Relaxed surfaces of Bi3SbO7 (P-1)

Miller indices refer to the conventional cell with roughly a = 6.6 Å, b = 7.0 Å, c = 7.6 Å, alpha = 73.4°, beta = 89.2°, gamma = 76.2°. A slab's termination, or an adsorbate's site, needn't be the most stable one. Unless it was free, the lattice is the bulk crystal's, which may come from another functional.

A (100) slab (12 Bi, 28 O and 4 Sb atoms), relaxed in r2SCAN+rVV10 with the first 16 atoms held:
44
Lattice="6.9093 0 0 2.1658 7.2343 0 0 0 27.2803" pbc="T T F"
O 5.334 0.777 11.989
O 6.031 4.035 12.002
Bi 2.965 1.279 12.071
O 0.859 2.055 12.345
Bi 3.925 4.81 12.277
O 8.465 5.313 12.358
O 3.341 2.778 13.606
O 4.701 6.987 13.587
Bi 6.512 0.209 13.681
Bi 7.308 3.885 13.693
O 5.876 2.018 14.661
O 7.164 6.262 14.684
O 5.096 4.559 14.754
Sb 4.232 2.854 15.353
Sb 5.315 6.471 15.353
O 3.369 1.148 15.951
O 0.707 0.269 7.217
Bi 5.178 0.436 7.549
O 3.29 4.885 8.239
O 4.322 2.276 8.253
O 5.662 6.599 8.436
Sb 3.722 6.794 8.749
Sb 2.84 3.234 9.095
O 8.428 7.163 9.374
O 1.801 1.571 9.474
O 8.019 4.027 9.729
Bi 6.534 2.269 10.586
Bi 7.198 5.865 10.642
O 3.936 6.37 10.646
O 3.748 3.238 10.784
O 2.653 3.77 16.007
O 3.46 6.723 16.016
Bi 0.925 1.865 16.952
Bi 1.935 5.571 17.044
O 5.897 5.874 17.119
O 5.065 2.881 17.208
O 6.575 0.528 18.009
Bi 4.464 1.043 18.382
O 7.499 3.626 18.41
O 2.279 1.651 18.582
Bi 5.449 4.463 18.736
O 3.145 4.88 18.719
O 4.442 2.683 19.836
Bi 2.283 3.319 19.856

A (100) slab (12 Bi, 28 O and 4 Sb atoms), relaxed in r2SCAN+rVV10 with the first 14 atoms held:
44
Lattice="6.9093 0 0 2.1658 7.2343 0 0 0 26.9685" pbc="T T F"
Bi 6.491 2.204 11.965
Bi 7.287 5.881 11.977
O 3.549 3.311 12.052
O 4.355 6.336 12.071
O 5.334 0.777 13.3
O 6.031 4.035 13.313
Bi 2.965 1.279 13.381
Bi 3.925 4.81 13.587
O 0.859 2.055 13.656
O 8.465 5.313 13.669
O 3.341 2.778 14.917
O 4.701 6.987 14.898
Bi 6.512 0.209 14.991
Bi 7.308 3.885 15.003
O 7.748 5.463 7.407
O 6.142 2.344 7.542
Bi 2.88 5.105 7.53
O 3.016 7.083 8.425
O 1.938 3.25 8.495
Bi 5.358 0.638 8.606
Bi 6.712 4.003 8.64
O 5.664 6.663 9.598
O 3.553 4.878 9.662
O 4.442 2.228 9.808
Sb 3.849 6.819 10.223
Sb 2.79 3.13 10.281
O 1.743 1.513 10.796
O 8.788 7.082 10.82
O 7.984 4.037 10.946
O 5.816 2.052 16.023
O 7.178 6.242 16.149
O 5.147 4.576 16.172
Sb 4.1 2.96 16.687
Sb 5.207 6.505 16.746
O 2.448 3.861 17.16
O 3.337 1.211 17.307
O 3.391 6.661 17.37
Bi 7.087 2.086 18.329
Bi 8.441 5.451 18.362
O 4.952 2.839 18.474
O 6.04 6.241 18.543
Bi 4.01 0.985 19.439
O 7.658 3.745 19.427
O 6.051 0.626 19.561

A (100) slab (18 Bi, 42 O and 6 Sb atoms), relaxed in r2SCAN+rVV10 with the first 26 atoms held:
66
Lattice="6.9093 0 0 2.1658 7.2343 0 0 0 33.6377" pbc="T T F"
O 3.341 2.778 13.606
O 4.701 6.987 13.587
Bi 6.512 0.209 13.681
Bi 7.308 3.885 13.693
O 5.876 2.018 14.661
O 7.164 6.262 14.684
O 5.096 4.559 14.754
Sb 4.232 2.854 15.353
Sb 5.315 6.471 15.353
O 3.369 1.148 15.951
O 2.588 3.689 16.044
O 3.467 6.68 16.021
Bi 1.157 1.823 17.012
Bi 1.952 5.499 17.024
O 5.124 2.93 17.099
O 5.93 5.955 17.118
O 6.909 0.395 18.347
Bi 4.539 0.898 18.428
O 7.606 3.653 18.36
Bi 5.5 4.428 18.634
O 2.434 1.673 18.703
O 3.131 4.931 18.716
O 6.275 6.606 19.945
O 4.916 2.396 19.964
Bi 3.344 7.061 20.038
Bi 1.973 3.503 20.05
O 0.709 0.293 7.223
Bi 5.177 0.453 7.554
O 4.33 2.292 8.283
O 3.305 4.902 8.258
O 5.659 6.623 8.454
Sb 3.715 6.812 8.758
Sb 2.841 3.252 9.111
O 8.426 7.152 9.363
O 1.803 1.583 9.489
O 8.003 4.036 9.7
Bi 6.54 2.295 10.587
Bi 7.185 5.873 10.635
O 3.928 6.403 10.665
O 3.716 3.267 10.814
O 5.352 0.725 11.953
O 6.017 4.033 12.015
Bi 2.971 1.26 12.051
O 0.889 2.075 12.325
Bi 3.881 4.864 12.304
O 8.474 5.29 12.337
O 0.526 1.653 21.069
O 6.691 4.172 21.128
O 1.827 5.87 21.072
Sb 5.77 2.498 21.728
Sb 6.87 6.088 21.742
O 5.097 0.731 22.433
O 4.18 3.394 22.358
O 5.013 6.362 22.364
Bi 2.412 1.534 23.351
Bi 3.47 5.219 23.409
O 7.437 5.497 23.511
O 6.605 2.544 23.594
O 1.179 0.152 24.354
Bi 5.96 0.659 24.724
O 2.115 3.264 24.786
O 3.786 1.284 24.964
Bi 6.969 4.09 25.134
O 4.668 4.522 25.087
O 5.949 2.327 26.207
Bi 3.82 2.957 26.239
